Relaxed structures from a DFT study of an adlayer of atomic C on Rh(111)

They can include metastable forms and reference structures, such as a clean host or a free molecule. Learned potentials proposed many of the starting structures, and made any amorphous part.

A slab (C9Rh64), relaxed in rev-vdW-DF2 with the first 32 atoms held:
73
Lattice="10.7803 0 0 -5.3901 9.336 0 0 0 22.5" pbc="T T F"
Rh 0 1.556 6
Rh 2.695 1.556 6
Rh 5.39 1.556 6
Rh 8.085 1.556 6
Rh -1.347 3.89 6
Rh 1.347 3.89 6
Rh 4.043 3.89 6
Rh 6.738 3.89 6
Rh -2.695 6.224 6
Rh 0 6.224 6
Rh 2.695 6.224 6
Rh 5.39 6.224 6
Rh -4.043 8.558 6
Rh -1.348 8.558 6
Rh 1.348 8.558 6
Rh 4.043 8.558 6
Rh 1.347 0.778 8.2
Rh 4.043 0.778 8.2
Rh 6.738 0.778 8.2
Rh 9.433 0.778 8.2
Rh 0 3.112 8.2
Rh 2.695 3.112 8.2
Rh 5.39 3.112 8.2
Rh 8.085 3.112 8.2
Rh -1.347 5.446 8.2
Rh 1.347 5.446 8.2
Rh 4.043 5.446 8.2
Rh 6.738 5.446 8.2
Rh -2.695 7.78 8.2
Rh 0 7.78 8.2
Rh 2.695 7.78 8.2
Rh 5.39 7.78 8.2
Rh 8.084 0.006 10.348
Rh 0.006 4.664 10.347
Rh 2.703 4.665 10.348
Rh -1.355 7.006 10.348
Rh 5.392 0.01 10.371
Rh 1.363 2.32 10.379
Rh 4.038 2.333 10.386
Rh 6.744 2.336 10.388
Rh 9.435 2.323 10.352
Rh -2.687 4.68 10.351
Rh 5.391 4.68 10.371
Rh -4.04 7.008 10.361
Rh 1.365 6.998 10.363
Rh 4.045 7 10.358
Rh -2.696 9.32 10.383
Rh 5.374 9.329 10.398
Rh 1.287 8.511 12.546
Rh 1.278 3.841 12.55
Rh 6.77 3.933 12.626
Rh -1.36 3.971 12.563
Rh 0.053 6.171 12.573
Rh 8.063 1.603 12.695
Rh 4.032 3.861 12.728
Rh -2.68 6.194 12.693
Rh 2.644 6.17 12.705
Rh 5.363 6.222 12.665
Rh -4.077 8.549 12.745
Rh 3.975 8.578 12.69
Rh 2.675 1.517 12.806
Rh -0.033 1.589 12.76
Rh 5.411 1.599 12.818
Rh -1.31 8.521 12.75
C -1.412 2.553 13.734
C 2.519 4.5 13.721
C -1.177 6.878 13.737
C 3.974 7.023 13.745
C 2.442 9.334 13.691
C 4.107 0.713 13.832
C 1.253 0.773 13.848
C 5.519 3.299 13.806
C 6.728 6.952 13.769

A slab (C9Rh64), relaxed in rev-vdW-DF2 with the first 32 atoms held:
73
Lattice="10.7803 0 0 -5.3901 9.336 0 0 0 22.5" pbc="T T F"
Rh 0 1.556 6
Rh 2.695 1.556 6
Rh 5.39 1.556 6
Rh 8.085 1.556 6
Rh -1.347 3.89 6
Rh 1.347 3.89 6
Rh 4.043 3.89 6
Rh 6.738 3.89 6
Rh -2.695 6.224 6
Rh 0 6.224 6
Rh 2.695 6.224 6
Rh 5.39 6.224 6
Rh -4.043 8.558 6
Rh -1.348 8.558 6
Rh 1.348 8.558 6
Rh 4.043 8.558 6
Rh 1.347 0.778 8.2
Rh 4.043 0.778 8.2
Rh 6.738 0.778 8.2
Rh 9.433 0.778 8.2
Rh 0 3.112 8.2
Rh 2.695 3.112 8.2
Rh 5.39 3.112 8.2
Rh 8.085 3.112 8.2
Rh -1.347 5.446 8.2
Rh 1.347 5.446 8.2
Rh 4.043 5.446 8.2
Rh 6.738 5.446 8.2
Rh -2.695 7.78 8.2
Rh 0 7.78 8.2
Rh 2.695 7.78 8.2
Rh 5.39 7.78 8.2
Rh 5.393 0 10.349
Rh 5.385 4.672 10.346
Rh 0.015 0.005 10.357
Rh 2.708 0.002 10.377
Rh 8.095 0 10.358
Rh -1.349 2.335 10.352
Rh 1.347 2.322 10.351
Rh 4.051 2.333 10.354
Rh 6.724 2.33 10.368
Rh -0.005 4.654 10.363
Rh 2.695 4.664 10.369
Rh 8.08 4.673 10.377
Rh -4.041 6.998 10.353
Rh -1.334 6.992 10.373
Rh 1.346 7.003 10.392
Rh 4.053 6.995 10.379
Rh 8.021 1.553 12.573
Rh 1.326 3.896 12.598
Rh 6.722 3.864 12.579
Rh -1.357 8.534 12.558
Rh 4.04 8.587 12.623
Rh 5.381 1.543 12.719
Rh -0.055 1.585 12.748
Rh 2.643 1.589 12.713
Rh 4.013 3.923 12.658
Rh -2.682 6.271 12.73
Rh 5.398 6.266 12.675
Rh 1.387 8.545 12.728
Rh -4.054 8.63 12.705
Rh -1.409 3.904 12.755
Rh 0.007 6.215 12.817
Rh 2.7 6.255 12.816
C 5.499 4.629 13.698
C -0.098 9.187 13.713
C 1.295 0.853 13.844
C 9.21 2.285 13.761
C 4.008 2.38 13.762
C 1.442 5.231 13.821
C -4.048 7.087 13.781
C 2.871 7.894 13.842
C -1.374 5.459 13.86

A slab (C10Rh64), relaxed in rev-vdW-DF2 with the first 32 atoms held:
74
Lattice="10.7803 0 0 -5.3901 9.336 0 0 0 22.5" pbc="T T F"
Rh 0 1.556 6
Rh 2.695 1.556 6
Rh 5.39 1.556 6
Rh 8.085 1.556 6
Rh -1.347 3.89 6
Rh 1.347 3.89 6
Rh 4.043 3.89 6
Rh 6.738 3.89 6
Rh -2.695 6.224 6
Rh 0 6.224 6
Rh 2.695 6.224 6
Rh 5.39 6.224 6
Rh -4.043 8.558 6
Rh -1.348 8.558 6
Rh 1.348 8.558 6
Rh 4.043 8.558 6
Rh 1.347 0.778 8.2
Rh 4.043 0.778 8.2
Rh 6.738 0.778 8.2
Rh 9.433 0.778 8.2
Rh 0 3.112 8.2
Rh 2.695 3.112 8.2
Rh 5.39 3.112 8.2
Rh 8.085 3.112 8.2
Rh -1.347 5.446 8.2
Rh 1.347 5.446 8.2
Rh 4.043 5.446 8.2
Rh 6.738 5.446 8.2
Rh -2.695 7.78 8.2
Rh 0 7.78 8.2
Rh 2.695 7.78 8.2
Rh 5.39 7.78 8.2
Rh 0.01 0.006 10.348
Rh 9.428 2.336 10.343
Rh 5.397 4.67 10.338
Rh 6.742 6.99 10.338
Rh 0.004 9.334 10.34
Rh 2.7 0.002 10.358
Rh 8.09 0.012 10.367
Rh 1.343 2.342 10.374
Rh 4.06 2.327 10.377
Rh 6.74 2.326 10.356
Rh 0.003 4.653 10.377
Rh 2.702 4.677 10.361
Rh 8.071 4.655 10.389
Rh -1.333 6.989 10.369
Rh 1.345 7.002 10.372
Rh 4.051 6.999 10.373
Rh -1.422 8.503 12.529
Rh 5.36 6.252 12.64
Rh 4.043 8.553 12.619
Rh 0.023 1.53 12.687
Rh 5.348 1.489 12.673
Rh 8.101 1.546 12.659
Rh -1.348 3.885 12.719
Rh 3.999 3.864 12.657
Rh 6.688 3.888 12.681
Rh -2.721 6.228 12.731
Rh 1.331 8.535 12.717
Rh -4.065 8.58 12.688
Rh 2.688 1.516 12.786
Rh 1.379 3.896 12.802
Rh -0.047 6.21 12.785
Rh 2.692 6.281 12.792
C 6.691 2.298 13.716
C 5.298 4.701 13.735
C -0.189 9.165 13.698
C -1.316 2.309 13.768
C 6.701 7.042 13.784
C 2.799 7.974 13.827
C 1.304 0.731 13.877
C 2.752 3.08 13.869
C -1.428 5.419 13.859
C 1.363 5.478 13.855

A slab (C10Rh64), relaxed in rev-vdW-DF2 with the first 32 atoms held:
74
Lattice="10.7803 0 0 -5.3901 9.336 0 0 0 22.5" pbc="T T F"
Rh 0 1.556 6
Rh 2.695 1.556 6
Rh 5.39 1.556 6
Rh 8.085 1.556 6
Rh -1.347 3.89 6
Rh 1.347 3.89 6
Rh 4.043 3.89 6
Rh 6.738 3.89 6
Rh -2.695 6.224 6
Rh 0 6.224 6
Rh 2.695 6.224 6
Rh 5.39 6.224 6
Rh -4.043 8.558 6
Rh -1.348 8.558 6
Rh 1.348 8.558 6
Rh 4.043 8.558 6
Rh 1.347 0.778 8.2
Rh 4.043 0.778 8.2
Rh 6.738 0.778 8.2
Rh 9.433 0.778 8.2
Rh 0 3.112 8.2
Rh 2.695 3.112 8.2
Rh 5.39 3.112 8.2
Rh 8.085 3.112 8.2
Rh -1.347 5.446 8.2
Rh 1.347 5.446 8.2
Rh 4.043 5.446 8.2
Rh 6.738 5.446 8.2
Rh -2.695 7.78 8.2
Rh 0 7.78 8.2
Rh 2.695 7.78 8.2
Rh 5.39 7.78 8.2
Rh 1.349 2.324 10.344
Rh 9.426 2.335 10.342
Rh -4.038 6.992 10.34
Rh 0.012 0.003 10.351
Rh 2.709 0.002 10.362
Rh 5.396 0.01 10.362
Rh 8.088 0.011 10.37
Rh 4.064 2.332 10.357
Rh 6.733 2.326 10.369
Rh -0.001 4.654 10.36
Rh 2.699 4.666 10.364
Rh 5.39 4.668 10.352
Rh 8.072 4.657 10.39
Rh -1.333 6.988 10.367
Rh 1.348 7.005 10.386
Rh 4.047 7 10.371
Rh -1.391 8.495 12.543
Rh 1.351 3.905 12.595
Rh 4.003 3.915 12.649
Rh 5.385 6.296 12.634
Rh 4.056 8.585 12.629
Rh 0.017 1.564 12.698
Rh 2.621 1.559 12.682
Rh 8.12 1.558 12.652
Rh -1.359 3.918 12.721
Rh 6.705 3.908 12.705
Rh -2.698 6.244 12.73
Rh 1.378 8.527 12.722
Rh -4.048 8.597 12.704
Rh 5.343 1.494 12.811
Rh 0.013 6.203 12.823
Rh 2.714 6.26 12.831
C 5.328 4.758 13.729
C -0.133 9.021 13.736
C -1.308 2.368 13.782
C 3.877 2.399 13.771
C 6.79 2.352 13.752
C 1.45 5.238 13.83
C -4.039 7.059 13.799
C 2.861 7.918 13.84
C 1.313 0.772 13.866
C -1.376 5.472 13.867

A slab (C10Rh64), relaxed in rev-vdW-DF2 with the first 32 atoms held:
74
Lattice="10.7803 0 0 -5.3901 9.336 0 0 0 22.5" pbc="T T F"
Rh 0 1.556 6
Rh 2.695 1.556 6
Rh 5.39 1.556 6
Rh 8.085 1.556 6
Rh -1.347 3.89 6
Rh 1.347 3.89 6
Rh 4.043 3.89 6
Rh 6.738 3.89 6
Rh -2.695 6.224 6
Rh 0 6.224 6
Rh 2.695 6.224 6
Rh 5.39 6.224 6
Rh -4.043 8.558 6
Rh -1.348 8.558 6
Rh 1.348 8.558 6
Rh 4.043 8.558 6
Rh 1.347 0.778 8.2
Rh 4.043 0.778 8.2
Rh 6.738 0.778 8.2
Rh 9.433 0.778 8.2
Rh 0 3.112 8.2
Rh 2.695 3.112 8.2
Rh 5.39 3.112 8.2
Rh 8.085 3.112 8.2
Rh -1.347 5.446 8.2
Rh 1.347 5.446 8.2
Rh 4.043 5.446 8.2
Rh 6.738 5.446 8.2
Rh -2.695 7.78 8.2
Rh 0 7.78 8.2
Rh 2.695 7.78 8.2
Rh 5.39 7.78 8.2
Rh 9.427 2.337 10.346
Rh -1.339 6.993 10.348
Rh 6.74 6.991 10.344
Rh 0.01 0.002 10.356
Rh 2.703 0.002 10.358
Rh 5.395 0.01 10.361
Rh 8.089 0.01 10.37
Rh 1.357 2.331 10.354
Rh 4.059 2.34 10.373
Rh 6.732 2.326 10.368
Rh -0.001 4.673 10.352
Rh 2.704 4.665 10.361
Rh 5.381 4.662 10.369
Rh 8.07 4.654 10.4
Rh 1.366 7.011 10.365
Rh 4.054 6.992 10.375
Rh 1.258 3.864 12.541
Rh -1.405 8.491 12.541
Rh -0.02 6.211 12.648
Rh 4.044 8.569 12.635
Rh -0.004 1.537 12.719
Rh 2.629 1.517 12.699
Rh 8.113 1.541 12.65
Rh 6.698 3.875 12.71
Rh -2.689 6.208 12.735
Rh 5.39 6.27 12.657
Rh 1.36 8.503 12.737
Rh -4.057 8.567 12.71
Rh 5.354 1.479 12.787
Rh -1.359 3.905 12.751
Rh 3.958 3.902 12.782
Rh 2.656 6.263 12.762
C 2.304 4.703 13.747
C -0.155 8.997 13.746
C 3.902 2.265 13.821
C 6.797 2.319 13.77
C -1.324 2.353 13.804
C 5.396 4.745 13.772
C -1.226 5.521 13.839
C -4.004 7.029 13.803
C 2.856 7.878 13.833
C 1.293 0.749 13.867

A slab (C10Rh64), relaxed in rev-vdW-DF2 with the first 32 atoms held:
74
Lattice="10.7803 0 0 -5.3901 9.336 0 0 0 22.5" pbc="T T F"
Rh 0 1.556 6
Rh 2.695 1.556 6
Rh 5.39 1.556 6
Rh 8.085 1.556 6
Rh -1.347 3.89 6
Rh 1.347 3.89 6
Rh 4.043 3.89 6
Rh 6.738 3.89 6
Rh -2.695 6.224 6
Rh 0 6.224 6
Rh 2.695 6.224 6
Rh 5.39 6.224 6
Rh -4.043 8.558 6
Rh -1.348 8.558 6
Rh 1.348 8.558 6
Rh 4.043 8.558 6
Rh 1.347 0.778 8.2
Rh 4.043 0.778 8.2
Rh 6.738 0.778 8.2
Rh 9.433 0.778 8.2
Rh 0 3.112 8.2
Rh 2.695 3.112 8.2
Rh 5.39 3.112 8.2
Rh 8.085 3.112 8.2
Rh -1.347 5.446 8.2
Rh 1.347 5.446 8.2
Rh 4.043 5.446 8.2
Rh 6.738 5.446 8.2
Rh -2.695 7.78 8.2
Rh 0 7.78 8.2
Rh 2.695 7.78 8.2
Rh 5.39 7.78 8.2
Rh 4.047 7.003 10.34
Rh 0.007 9.328 10.346
Rh 5.387 9.334 10.35
Rh -1.348 2.342 10.354
Rh 1.337 2.327 10.365
Rh 4.042 2.319 10.364
Rh 6.747 2.339 10.365
Rh -2.682 4.668 10.357
Rh -0.005 4.662 10.361
Rh 2.696 4.67 10.396
Rh 5.38 4.663 10.365
Rh -4.035 7.008 10.367
Rh -1.329 6.994 10.389
Rh 1.352 7.002 10.353
Rh -2.688 9.324 10.355
Rh 2.71 9.315 10.385
Rh 5.441 6.201 12.54
Rh 8.042 1.52 12.581
Rh 2.676 1.591 12.621
Rh -0.02 1.577 12.656
Rh 5.393 1.627 12.699
Rh 1.338 3.901 12.72
Rh 6.691 3.92 12.707
Rh 0 6.248 12.67
Rh 2.71 6.225 12.659
Rh -2.705 6.281 12.744
Rh 4.07 8.542 12.719
Rh -3.989 8.602 12.711
Rh -1.338 8.62 12.732
Rh 1.355 8.613 12.683
Rh -1.405 3.908 12.753
Rh 4.006 3.922 12.854
C 9.254 2.187 13.739
C 4.202 6.846 13.7
C 1.382 7.029 13.742
C 0.031 0.045 13.771
C 5.399 0.109 13.797
C 2.6 2.933 13.841
C 0.039 4.709 13.793
C 7.92 4.782 13.843
C 5.395 3.151 13.883
C -2.668 7.848 13.856

A slab (C12Rh64), relaxed in rev-vdW-DF2 with the first 32 atoms held:
76
Lattice="10.7803 0 0 -5.3901 9.336 0 0 0 22.5" pbc="T T F"
Rh 0 1.556 6
Rh 2.695 1.556 6
Rh 5.39 1.556 6
Rh 8.085 1.556 6
Rh -1.347 3.89 6
Rh 1.347 3.89 6
Rh 4.043 3.89 6
Rh 6.738 3.89 6
Rh -2.695 6.224 6
Rh 0 6.224 6
Rh 2.695 6.224 6
Rh 5.39 6.224 6
Rh -4.043 8.558 6
Rh -1.348 8.558 6
Rh 1.348 8.558 6
Rh 4.043 8.558 6
Rh 1.347 0.778 8.2
Rh 4.043 0.778 8.2
Rh 6.738 0.778 8.2
Rh 9.433 0.778 8.2
Rh 0 3.112 8.2
Rh 2.695 3.112 8.2
Rh 5.39 3.112 8.2
Rh 8.085 3.112 8.2
Rh -1.347 5.446 8.2
Rh 1.347 5.446 8.2
Rh 4.043 5.446 8.2
Rh 6.738 5.446 8.2
Rh -2.695 7.78 8.2
Rh 0 7.78 8.2
Rh 2.695 7.78 8.2
Rh 5.39 7.78 8.2
Rh -1.343 2.336 10.344
Rh -2.693 4.67 10.342
Rh 0.004 4.668 10.344
Rh -4.035 6.999 10.344
Rh 1.349 6.998 10.344
Rh -5.382 9.331 10.344
Rh -2.689 9.331 10.344
Rh 0 9.333 10.342
Rh 2.696 9.331 10.344
Rh 1.343 2.325 10.375
Rh 4.046 2.331 10.398
Rh 6.752 2.326 10.375
Rh 2.701 4.665 10.397
Rh 5.394 4.667 10.398
Rh -1.342 6.999 10.382
Rh 4.048 7.011 10.375
Rh -1.35 3.913 12.644
Rh -4.029 8.55 12.642
Rh 1.326 8.549 12.645
Rh 2.684 1.547 12.725
Rh 5.391 1.544 12.717
Rh 0.004 1.564 12.687
Rh 8.069 1.565 12.683
Rh 1.33 3.891 12.718
Rh 6.749 3.895 12.717
Rh -2.685 6.236 12.671
Rh -0.014 6.232 12.659
Rh 2.686 6.238 12.718
Rh 5.392 6.237 12.725
Rh -1.353 8.543 12.671
Rh 4.038 8.551 12.688
Rh 4.042 3.89 13.009
C 2.738 0.032 13.817
C 5.327 0.029 13.816
C 8.1 0.019 13.773
C 10.749 0.019 13.774
C 9.424 2.311 13.773
C 0.045 4.704 13.811
C 8.028 4.708 13.816
C 1.339 6.944 13.811
C 6.731 6.949 13.817
C 2.529 3.027 13.893
C 5.555 3.017 13.886
C 4.034 5.632 13.893

A slab (C12Rh64), relaxed in rev-vdW-DF2 with the first 32 atoms held:
76
Lattice="10.7803 0 0 -5.3901 9.336 0 0 0 22.5" pbc="T T F"
Rh 0 1.556 6
Rh 2.695 1.556 6
Rh 5.39 1.556 6
Rh 8.085 1.556 6
Rh -1.347 3.89 6
Rh 1.347 3.89 6
Rh 4.043 3.89 6
Rh 6.738 3.89 6
Rh -2.695 6.224 6
Rh 0 6.224 6
Rh 2.695 6.224 6
Rh 5.39 6.224 6
Rh -4.043 8.558 6
Rh -1.348 8.558 6
Rh 1.348 8.558 6
Rh 4.043 8.558 6
Rh 1.347 0.778 8.2
Rh 4.043 0.778 8.2
Rh 6.738 0.778 8.2
Rh 9.433 0.778 8.2
Rh 0 3.112 8.2
Rh 2.695 3.112 8.2
Rh 5.39 3.112 8.2
Rh 8.085 3.112 8.2
Rh -1.347 5.446 8.2
Rh 1.347 5.446 8.2
Rh 4.043 5.446 8.2
Rh 6.738 5.446 8.2
Rh -2.695 7.78 8.2
Rh 0 7.78 8.2
Rh 2.695 7.78 8.2
Rh 5.39 7.78 8.2
Rh 0.003 0.016 10.348
Rh 2.698 0.016 10.347
Rh 5.393 0.016 10.347
Rh 8.088 0.016 10.348
Rh 1.351 2.326 10.375
Rh 4.045 2.326 10.375
Rh 6.741 2.327 10.375
Rh 9.436 2.326 10.375
Rh 0.001 4.662 10.355
Rh 2.695 4.661 10.356
Rh 5.391 4.661 10.356
Rh 8.087 4.661 10.355
Rh -4.039 7.007 10.355
Rh -1.343 7.007 10.355
Rh 1.352 7.008 10.356
Rh 4.047 7.008 10.356
Rh -4.053 8.525 12.616
Rh -1.358 8.525 12.615
Rh 1.337 8.525 12.617
Rh 4.033 8.525 12.617
Rh -1.351 3.966 12.713
Rh 1.345 3.968 12.713
Rh 4.04 3.968 12.713
Rh 6.734 3.965 12.714
Rh -2.705 6.265 12.741
Rh -0.009 6.266 12.741
Rh 2.687 6.267 12.742
Rh 5.381 6.266 12.741
Rh -0.006 1.571 12.77
Rh 2.689 1.572 12.771
Rh 5.385 1.571 12.771
Rh 8.079 1.571 12.771
C -1.36 2.502 13.843
C 1.335 2.502 13.839
C 4.032 2.501 13.839
C 6.727 2.502 13.843
C -2.71 9.187 13.756
C -0.015 9.186 13.757
C 2.68 9.186 13.757
C 5.375 9.187 13.757
C -1.356 5.519 13.86
C 1.339 5.519 13.863
C 4.033 5.519 13.865
C 6.728 5.519 13.862

A slab (C12Rh64), relaxed in rev-vdW-DF2 with the first 32 atoms held:
76
Lattice="10.7803 0 0 -5.3901 9.336 0 0 0 22.5" pbc="T T F"
Rh 0 1.556 6
Rh 2.695 1.556 6
Rh 5.39 1.556 6
Rh 8.085 1.556 6
Rh -1.347 3.89 6
Rh 1.347 3.89 6
Rh 4.043 3.89 6
Rh 6.738 3.89 6
Rh -2.695 6.224 6
Rh 0 6.224 6
Rh 2.695 6.224 6
Rh 5.39 6.224 6
Rh -4.043 8.558 6
Rh -1.348 8.558 6
Rh 1.348 8.558 6
Rh 4.043 8.558 6
Rh 1.347 0.778 8.2
Rh 4.043 0.778 8.2
Rh 6.738 0.778 8.2
Rh 9.433 0.778 8.2
Rh 0 3.112 8.2
Rh 2.695 3.112 8.2
Rh 5.39 3.112 8.2
Rh 8.085 3.112 8.2
Rh -1.347 5.446 8.2
Rh 1.347 5.446 8.2
Rh 4.043 5.446 8.2
Rh 6.738 5.446 8.2
Rh -2.695 7.78 8.2
Rh 0 7.78 8.2
Rh 2.695 7.78 8.2
Rh 5.39 7.78 8.2
Rh 2.697 0.003 10.349
Rh -1.343 6.997 10.348
Rh 6.729 6.994 10.335
Rh 5.402 0.003 10.366
Rh -1.344 2.331 10.369
Rh 1.354 2.336 10.359
Rh 4.052 2.338 10.368
Rh 6.728 2.325 10.35
Rh 0.006 4.671 10.359
Rh 2.703 4.67 10.374
Rh 5.384 4.665 10.359
Rh 8.081 4.658 10.367
Rh 1.36 7.002 10.37
Rh 4.041 6.992 10.36
Rh 2.685 9.329 10.35
Rh 5.38 9.329 10.367
Rh 8.117 1.587 12.621
Rh 6.744 3.918 12.639
Rh -1.402 8.528 12.564
Rh 4.062 8.566 12.648
Rh 2.656 1.536 12.714
Rh 1.265 3.847 12.711
Rh -2.692 6.244 12.694
Rh -0.047 6.202 12.713
Rh 5.42 6.25 12.702
Rh -4.03 8.57 12.684
Rh -0.026 1.527 12.777
Rh 5.384 1.556 12.773
Rh -1.395 3.895 12.781
Rh 4.014 3.886 12.753
Rh 2.673 6.212 12.765
Rh 1.339 8.564 12.766
C 8.18 0.086 13.761
C 6.846 2.403 13.764
C 2.523 4.58 13.835
C 5.468 4.66 13.811
C -3.896 7.105 13.845
C 4.067 7.099 13.817
C -0.267 9.194 13.772
C 1.337 0.722 13.856
C 3.917 2.249 13.867
C -0.086 3.07 13.87
C -1.415 5.476 13.86
C 1.192 6.957 13.86

A slab (C12Rh64), relaxed in rev-vdW-DF2 with the first 32 atoms held:
76
Lattice="10.7803 0 0 -5.3901 9.336 0 0 0 22.5" pbc="T T F"
Rh 0 1.556 6
Rh 2.695 1.556 6
Rh 5.39 1.556 6
Rh 8.085 1.556 6
Rh -1.347 3.89 6
Rh 1.347 3.89 6
Rh 4.043 3.89 6
Rh 6.738 3.89 6
Rh -2.695 6.224 6
Rh 0 6.224 6
Rh 2.695 6.224 6
Rh 5.39 6.224 6
Rh -4.043 8.558 6
Rh -1.348 8.558 6
Rh 1.348 8.558 6
Rh 4.043 8.558 6
Rh 1.347 0.778 8.2
Rh 4.043 0.778 8.2
Rh 6.738 0.778 8.2
Rh 9.433 0.778 8.2
Rh 0 3.112 8.2
Rh 2.695 3.112 8.2
Rh 5.39 3.112 8.2
Rh 8.085 3.112 8.2
Rh -1.347 5.446 8.2
Rh 1.347 5.446 8.2
Rh 4.043 5.446 8.2
Rh 6.738 5.446 8.2
Rh -2.695 7.78 8.2
Rh 0 7.78 8.2
Rh 2.695 7.78 8.2
Rh 5.39 7.78 8.2
Rh 5.397 4.668 10.35
Rh -1.344 7.01 10.348
Rh 4.046 7.01 10.348
Rh -0.003 0.005 10.363
Rh 2.704 0.005 10.363
Rh 5.388 0.005 10.363
Rh 8.094 0.005 10.364
Rh 1.352 2.321 10.363
Rh 4.045 2.324 10.364
Rh 6.742 2.321 10.363
Rh 9.435 2.324 10.364
Rh 0.007 4.668 10.35
Rh 2.694 4.667 10.352
Rh 8.084 4.667 10.352
Rh -4.039 7.018 10.373
Rh 1.351 7.018 10.374
Rh -1.349 3.954 12.568
Rh 4.042 3.954 12.568
Rh 1.346 3.918 12.708
Rh 6.736 3.917 12.707
Rh -2.71 6.198 12.715
Rh 0.003 6.201 12.718
Rh 2.68 6.198 12.715
Rh 5.393 6.201 12.718
Rh -4.049 8.545 12.673
Rh -1.353 8.506 12.716
Rh 1.341 8.546 12.675
Rh 4.036 8.506 12.716
Rh -0.009 1.57 12.752
Rh 2.698 1.571 12.766
Rh 5.38 1.568 12.752
Rh 8.089 1.568 12.766
C -1.353 2.647 13.781
C 4.038 2.647 13.781
C -5.355 9.291 13.821
C -2.754 9.286 13.826
C 0.036 9.29 13.826
C 2.635 9.285 13.831
C 1.336 2.48 13.879
C 6.726 2.479 13.876
C 1.341 5.464 13.855
C 6.731 5.463 13.854
C -1.358 6.803 13.853
C 4.033 6.803 13.853

A slab (C13Rh64), relaxed in rev-vdW-DF2 with the first 32 atoms held:
77
Lattice="10.7803 0 0 -5.3901 9.336 0 0 0 22.5" pbc="T T F"
Rh 0 1.556 6
Rh 2.695 1.556 6
Rh 5.39 1.556 6
Rh 8.085 1.556 6
Rh -1.347 3.89 6
Rh 1.347 3.89 6
Rh 4.043 3.89 6
Rh 6.738 3.89 6
Rh -2.695 6.224 6
Rh 0 6.224 6
Rh 2.695 6.224 6
Rh 5.39 6.224 6
Rh -4.043 8.558 6
Rh -1.348 8.558 6
Rh 1.348 8.558 6
Rh 4.043 8.558 6
Rh 1.347 0.778 8.2
Rh 4.043 0.778 8.2
Rh 6.738 0.778 8.2
Rh 9.433 0.778 8.2
Rh 0 3.112 8.2
Rh 2.695 3.112 8.2
Rh 5.39 3.112 8.2
Rh 8.085 3.112 8.2
Rh -1.347 5.446 8.2
Rh 1.347 5.446 8.2
Rh 4.043 5.446 8.2
Rh 6.738 5.446 8.2
Rh -2.695 7.78 8.2
Rh 0 7.78 8.2
Rh 2.695 7.78 8.2
Rh 5.39 7.78 8.2
Rh -1.343 2.337 10.338
Rh -2.691 4.674 10.349
Rh -5.379 9.33 10.338
Rh -0.003 9.329 10.349
Rh 2.694 9.331 10.338
Rh 1.34 2.325 10.367
Rh 4.045 2.33 10.386
Rh 6.753 2.325 10.364
Rh 0.001 4.672 10.351
Rh 2.699 4.666 10.386
Rh 5.395 4.668 10.386
Rh -4.031 6.999 10.352
Rh -1.343 7 10.371
Rh 1.344 6.999 10.351
Rh 4.046 7.013 10.367
Rh -2.687 9.327 10.352
Rh 0.003 1.563 12.669
Rh 2.679 1.57 12.717
Rh 5.397 1.57 12.708
Rh 8.072 1.564 12.662
Rh -1.355 3.895 12.66
Rh 1.336 3.881 12.713
Rh 6.729 3.877 12.708
Rh -2.714 6.217 12.74
Rh 0.004 6.222 12.729
Rh 2.697 6.239 12.712
Rh 5.37 6.231 12.717
Rh -4.043 8.558 12.665
Rh -1.351 8.578 12.74
Rh 1.34 8.562 12.66
Rh 4.038 8.552 12.669
Rh 4.034 3.895 12.934
C 8.128 0.034 13.78
C 10.722 0.034 13.782
C 5.417 0.117 13.849
C 9.425 2.28 13.779
C 0.065 4.594 13.849
C 7.997 4.587 13.849
C 1.445 6.982 13.849
C 2.651 0.117 13.853
C 2.553 3.048 13.898
C 5.508 3.044 13.896
C 4.027 5.602 13.898
C -1.356 7.007 13.877
C 6.614 6.981 13.852

A slab (C13Rh64), relaxed in rev-vdW-DF2 with the first 32 atoms held:
77
Lattice="10.7803 0 0 -5.3901 9.336 0 0 0 22.5" pbc="T T F"
Rh 0 1.556 6
Rh 2.695 1.556 6
Rh 5.39 1.556 6
Rh 8.085 1.556 6
Rh -1.347 3.89 6
Rh 1.347 3.89 6
Rh 4.043 3.89 6
Rh 6.738 3.89 6
Rh -2.695 6.224 6
Rh 0 6.224 6
Rh 2.695 6.224 6
Rh 5.39 6.224 6
Rh -4.043 8.558 6
Rh -1.348 8.558 6
Rh 1.348 8.558 6
Rh 4.043 8.558 6
Rh 1.347 0.778 8.2
Rh 4.043 0.778 8.2
Rh 6.738 0.778 8.2
Rh 9.433 0.778 8.2
Rh 0 3.112 8.2
Rh 2.695 3.112 8.2
Rh 5.39 3.112 8.2
Rh 8.085 3.112 8.2
Rh -1.347 5.446 8.2
Rh 1.347 5.446 8.2
Rh 4.043 5.446 8.2
Rh 6.738 5.446 8.2
Rh -2.695 7.78 8.2
Rh 0 7.78 8.2
Rh 2.695 7.78 8.2
Rh 5.39 7.78 8.2
Rh 8.089 0.014 10.326
Rh -0.01 4.658 10.326
Rh 5.404 4.66 10.33
Rh 1.348 2.339 10.372
Rh 4.049 2.34 10.371
Rh 6.75 2.338 10.351
Rh 9.427 2.337 10.356
Rh 2.698 4.686 10.355
Rh 8.088 4.655 10.351
Rh -1.339 6.992 10.369
Rh 1.374 6.987 10.359
Rh 4.028 6.991 10.354
Rh 6.736 6.994 10.371
Rh -2.692 9.334 10.393
Rh 0.013 9.334 10.369
Rh 5.386 9.333 10.372
Rh 1.38 3.933 12.649
Rh 0.041 6.247 12.649
Rh 1.348 8.511 12.649
Rh 4.022 8.508 12.649
Rh 0.013 1.549 12.698
Rh 5.362 1.545 12.695
Rh 8.078 1.522 12.719
Rh -1.322 3.913 12.719
Rh 3.998 3.927 12.655
Rh 6.7 3.912 12.717
Rh 5.336 6.244 12.655
Rh -2.7 6.254 12.695
Rh 2.692 1.576 12.858
Rh -4.062 8.55 12.856
Rh -1.335 8.55 12.853
Rh 2.688 6.228 13.358
C -1.277 2.293 13.811
C 6.646 2.292 13.809
C -2.705 4.768 13.809
C 0.129 4.754 13.783
C 5.241 4.755 13.788
C 2.686 9.181 13.783
C 1.23 0.845 13.929
C 4.142 0.841 13.934
C 2.683 3.287 13.856
C -2.701 7.663 13.934
C 0.148 7.695 13.866
C 5.232 7.702 13.857
C 2.686 6.229 14.996
